Relaxed crystal structures

Tl2(OH)Br (P21/m), relaxed in r2SCAN+rVV10:
{"group": "P2_1/m", "cell": {"a": 6.593, "b": 4.056, "c": 8.623, "beta": 105.82}, "sites": [["Tl", "2e", 0.1986, 0.25, 0.3395], ["Tl", "2e", 0.7242, 0.25, 0.9728], ["O", "2e", 0.0742, 0.25, 0.883], ["H", "2e", 0.1328, 0.25, 0.7913], ["Br", "2e", 0.7202, 0.25, 0.37]]}

Rb2(OH)Br (P21/m), relaxed in r2SCAN+rVV10:
{"group": "P2_1/m", "cell": {"a": 6.851, "b": 4.429, "c": 9.328, "beta": 115.92}, "sites": [["Rb", "2e", 0.1765, 0.25, 0.3828], ["Rb", "2e", 0.7465, 0.25, 0.9643], ["O", "2e", 0.0208, 0.25, 0.8294], ["H", "2e", 0.1287, 0.25, 0.7889], ["Br", "2e", 0.6259, 0.25, 0.3016]]}

TlHBr2 (I4/mcm), relaxed in r2SCAN+rVV10:
{"group": "I4/mcm", "cell": {"a": 7.434, "c": 7.765}, "sites": [["Tl", "4a", 0, 0, 0.25], ["H", "4d", 0, 0.5, 0], ["Br", "8h", 0.1617, 0.6617, 0]]}

Tl2(BH4)Br (R3m), relaxed in r2SCAN+rVV10:
{"group": "R3m", "cell": {"a": 4.825, "c": 22.041}, "sites": [["Br", "3a", 0, 0, 0.5], ["Tl", "3a", 0, 0, 0.2404], ["Tl", "3a", 0, 0, 0.7448], ["B", "3a", 0, 0, 0.0163], ["H", "3a", 0, 0, 0.0721], ["H", "9b", 0.1392, -0.1392, -0.0016]]}

In2(BH4)Br (R3m), relaxed in r2SCAN:
{"group": "R3m", "cell": {"a": 4.786, "c": 22.59}, "sites": [["Br", "3a", 0, 0, 0.5], ["In", "3a", 0, 0, 0.2484], ["In", "3a", 0, 0, 0.7519], ["B", "3a", 0, 0, 0.0005], ["H", "3a", 0, 0, 0.0549], ["H", "9b", -0.1399, 0.1399, -0.0177]]}

Tl3(BH4)Br2 (P3m1), relaxed in r2SCAN+rVV10:
{"group": "P3m1", "cell": {"a": 4.736, "c": 11.269}, "sites": [["B", "1a", 0, 0, 0], ["H", "1a", 0, 0, 0.1092], ["H", "3d", -0.1413, 0.1413, -0.0364], ["Tl", "1c", "2/3", "1/3", 0.1697], ["Br", "1b", "1/3", "2/3", 0.3337], ["Tl", "1a", 0, 0, 0.4984], ["Br", "1c", "2/3", "1/3", 0.6637], ["Tl", "1b", "1/3", "2/3", 0.8293]]}

Tl3(BH4)Br2 (P3m1), relaxed in r2SCAN:
{"group": "P3m1", "cell": {"a": 4.777, "c": 11.494}, "sites": [["B", "1a", 0, 0, 0], ["H", "1a", 0, 0, 0.107], ["H", "3d", -0.14, 0.14, -0.0356], ["Tl", "1c", "2/3", "1/3", 0.1694], ["Br", "1b", "1/3", "2/3", 0.3335], ["Tl", "1a", 0, 0, 0.4985], ["Br", "1c", "2/3", "1/3", 0.6639], ["Tl", "1b", "1/3", "2/3", 0.8297]]}

Tl2(BH4)Br (R3m), relaxed in r2SCAN+rVV10:
{"group": "R3m", "cell": {"a": 4.759, "c": 22.478}, "sites": [["Br", "3a", 0, 0, 0.5], ["Tl", "3a", 0, 0, 0.2489], ["Tl", "3a", 0, 0, 0.7516], ["B", "3a", 0, 0, 0.0006], ["H", "3a", 0, 0, 0.0553], ["H", "9b", -0.1406, 0.1406, -0.0177]]}

Tl3(BH4)Br2 (Imm2), relaxed in r2SCAN+rVV10:
{"group": "Imm2", "cell": {"a": 4.729, "b": 13.956, "c": 6.633}, "sites": [["B", "2a", 0, 0, 0], ["H", "4c", 0.2122, 0, 0.1071], ["H", "4d", 0, 0.072, -0.1069], ["Br", "4d", 0, 0.3342, 0.0079], ["Tl", "2a", 0, 0, 0.5017], ["Tl", "4d", 0, 0.3305, 0.5068]]}

Tl3(BH4)Br2 (C222), relaxed in r2SCAN+rVV10:
{"group": "C222", "cell": {"a": 5.71, "b": 17.074, "c": 3.949}, "sites": [["B", "2a", 0, 0, 0], ["H", "8l", 0.1231, 0.0416, 0.1784], ["Br", "4g", 0, 0.3325, 0], ["Tl", "2c", 0.5, 0, 0.5], ["Tl", "4h", 0, 0.1722, 0.5]]}

Tl3(BH4)Br2 (Cmcm), relaxed in r2SCAN+rVV10:
{"group": "Cmcm", "cell": {"a": 13.176, "b": 12.475, "c": 4.954}, "sites": [["Tl", "4c", 0, 0.3912, 0.25], ["Tl", "8g", 0.33, 0.3841, 0.25], ["B", "4c", 0, 0.138, 0.25], ["Br", "8g", 0.3339, 0.1316, 0.25], ["H", "8g", 0.0757, 0.081, 0.25], ["H", "8f", 0, 0.1944, 0.4542]]}
